Relaxed structures from a DFT study of one He atom on free-standing monolayer h-BN with a single N vacancy; the relaxed defect's two sides differ

They can include metastable forms, forms that only their symmetry keeps from distorting, and reference structures, such as a clean host or a free molecule. Many lattices were held, and may come from another functional. Learned potentials proposed many of the starting structures, and made any amorphous part.

A sheet (36 B, 1 He and 35 N atoms, net moment 1 μB), relaxed in r2SCAN+rVV10:
72
Lattice="14.9898 0 0 -7.4949 12.9816 0 0 0 14" pbc="T T F"
B 7.495 11.564 5.389
N 7.495 8.662 5.601
B 6.255 9.392 5.616
B 8.736 9.392 5.617
N -6.261 10.847 5.569
N 6.262 10.847 5.568
N -1.212 2.153 5.719
N 1.212 2.153 5.719
B 0 2.917 5.691
B 2.473 2.876 5.742
B 12.518 2.876 5.743
N -2.487 4.326 5.704
N 2.487 4.326 5.703
N 0 4.351 5.665
B 3.74 5.05 5.721
B 6.243 5.048 5.74
B 8.748 5.048 5.74
B 11.25 5.05 5.722
B -1.249 5.066 5.682
B 1.25 5.066 5.682
N -3.747 6.498 5.706
N -1.251 6.509 5.696
N 1.251 6.509 5.696
N 3.747 6.498 5.705
N 6.246 6.493 5.69
N 8.745 6.493 5.69
B -2.501 7.228 5.712
B 0 7.231 5.714
B 2.502 7.228 5.711
B 4.999 7.221 5.691
B 7.495 7.215 5.659
B 9.992 7.221 5.692
N -5.004 8.669 5.68
N -2.505 8.672 5.743
N 2.505 8.672 5.742
N 5.005 8.669 5.679
B -3.757 9.393 5.734
B 3.758 9.393 5.734
N 3.719 2.162 5.828
N 11.271 2.162 5.829
B 4.98 2.882 5.814
B 7.495 2.884 5.827
B 10.01 2.882 5.815
N 4.989 4.326 5.758
N 7.495 4.327 5.77
N 10.001 4.326 5.759
N 0 8.674 5.762
B -1.253 9.394 5.785
B 1.254 9.394 5.784
N -3.769 10.836 5.792
N -1.257 10.836 5.844
N 1.258 10.836 5.844
N 3.769 10.836 5.792
B -5.025 11.554 5.756
B 5.025 11.554 5.756
N 2.387 0.005 5.897
N 4.955 0.011 5.887
N 7.495 0.012 5.886
N 10.036 0.011 5.887
N 12.603 0.005 5.898
B 1.086 0.711 5.875
B 3.677 0.722 5.879
B 6.226 0.725 5.88
B 8.764 0.725 5.88
B 11.313 0.722 5.88
B 13.905 0.711 5.875
N 6.236 2.167 5.853
N 8.754 2.167 5.853
B -2.517 11.552 5.852
B 0 11.552 5.864
B 2.517 11.552 5.852
He 7.486 10.779 8.611

A sheet (36 B, 1 He and 35 N atoms, net moment 1 μB), relaxed in r2SCAN+rVV10:
72
Lattice="14.9898 0 0 -7.4949 12.9816 0 0 0 14" pbc="T T F"
B 7.493 11.559 5.385
N 7.493 8.657 5.596
B 6.253 9.387 5.613
B 8.734 9.387 5.612
N 6.26 10.842 5.566
N 8.727 10.842 5.564
N -1.214 2.149 5.716
N 1.21 2.149 5.715
B -0.002 2.912 5.688
B 2.471 2.871 5.74
B 12.516 2.871 5.74
N -2.489 4.322 5.702
N -0.002 4.347 5.664
N 2.485 4.322 5.702
B 3.738 5.045 5.719
B 6.24 5.043 5.736
B 8.746 5.043 5.736
B 11.248 5.045 5.719
B -1.251 5.062 5.681
B 1.248 5.062 5.681
N -3.749 6.493 5.702
N -1.253 6.505 5.697
N 1.249 6.505 5.697
N 3.745 6.493 5.703
N 6.244 6.489 5.684
N 8.743 6.489 5.683
B -2.503 7.224 5.711
B -0.002 7.226 5.716
B 2.5 7.224 5.712
B 4.997 7.216 5.687
B 7.493 7.211 5.653
B 9.989 7.216 5.686
N -2.507 8.668 5.742
N 2.503 8.668 5.743
N 5.003 8.665 5.676
N 9.983 8.664 5.674
B -3.76 9.389 5.731
B 3.756 9.389 5.732
N 3.717 2.157 5.826
N 11.269 2.157 5.826
B 4.978 2.878 5.813
B 7.493 2.879 5.827
B 10.008 2.878 5.813
N 4.987 4.322 5.755
N 7.493 4.322 5.769
N 9.999 4.322 5.755
N -0.002 8.669 5.764
B -1.256 9.389 5.785
B 1.252 9.389 5.786
N -3.771 10.832 5.789
N -1.26 10.831 5.843
N 1.256 10.831 5.844
N 3.767 10.832 5.791
B -5.028 11.55 5.754
B -2.519 11.547 5.85
B 5.024 11.55 5.755
N 2.385 0.001 5.895
N 4.952 0.007 5.885
N 7.493 0.008 5.886
N 10.034 0.007 5.885
N 12.601 0.001 5.895
B 1.084 0.707 5.871
B 3.675 0.718 5.877
B 6.224 0.721 5.879
B 8.762 0.721 5.879
B 11.311 0.718 5.877
B 13.902 0.707 5.871
N 6.234 2.162 5.853
N 8.752 2.162 5.852
B -0.002 11.548 5.864
B 2.515 11.548 5.851
He 7.705 11.306 8.615

A sheet (36 B, 1 He and 35 N atoms, net moment 1 μB), relaxed in r2SCAN+rVV10:
72
Lattice="14.9898 0 0 -7.4949 12.9816 0 0 0 14" pbc="T T F"
He 0.145 0.171 5.06
B 7.494 11.555 8.436
N 7.494 8.65 8.635
N 6.261 10.835 8.614
N 8.727 10.836 8.612
B -0.001 2.904 8.726
N -2.488 4.314 8.738
N -0.001 4.339 8.702
N 2.487 4.314 8.739
B -1.25 5.054 8.718
B 1.249 5.054 8.72
N -1.252 6.497 8.734
N 1.25 6.497 8.735
N 3.746 6.486 8.74
N 6.245 6.481 8.72
N 8.744 6.481 8.718
N 11.242 6.486 8.738
B -2.502 7.216 8.748
B 4.998 7.209 8.724
B 7.494 7.203 8.689
B 9.99 7.209 8.722
N 5.004 8.657 8.716
N 9.984 8.657 8.714
B 6.254 9.38 8.655
B 8.734 9.38 8.654
N -1.213 2.14 8.753
N 1.211 2.14 8.755
B 2.472 2.863 8.779
B 10.009 2.87 8.849
B 12.517 2.863 8.777
N 4.988 4.314 8.791
N 7.494 4.314 8.803
N 10 4.314 8.79
B 3.739 5.038 8.756
B 6.242 5.036 8.771
B 8.747 5.036 8.77
B 11.249 5.037 8.754
B -0.001 7.218 8.754
B 2.501 7.216 8.75
N -2.506 8.66 8.781
N -0.001 8.661 8.802
N 2.504 8.66 8.782
B -3.758 9.381 8.771
B -1.255 9.381 8.824
B 1.253 9.381 8.825
B 3.757 9.381 8.773
N -3.77 10.824 8.832
N 3.768 10.824 8.833
B -5.026 11.542 8.799
B 5.024 11.542 8.8
N 4.954 -0.001 8.927
N 7.494 -0.001 8.925
N 10.035 -0.001 8.927
B 1.086 0.699 8.916
B 3.677 0.71 8.919
B 6.225 0.713 8.918
B 8.763 0.713 8.918
B 11.312 0.71 8.919
B 13.903 0.699 8.914
N 3.718 2.15 8.865
N 11.27 2.149 8.864
N 6.235 2.154 8.89
N 8.753 2.154 8.889
B 4.979 2.87 8.851
B 7.494 2.871 8.863
N -1.258 10.823 8.884
N 1.257 10.823 8.884
B -2.518 11.54 8.892
B -0.001 11.54 8.904
B 2.516 11.54 8.892
N -5.108 12.974 8.94
N 5.107 12.974 8.94
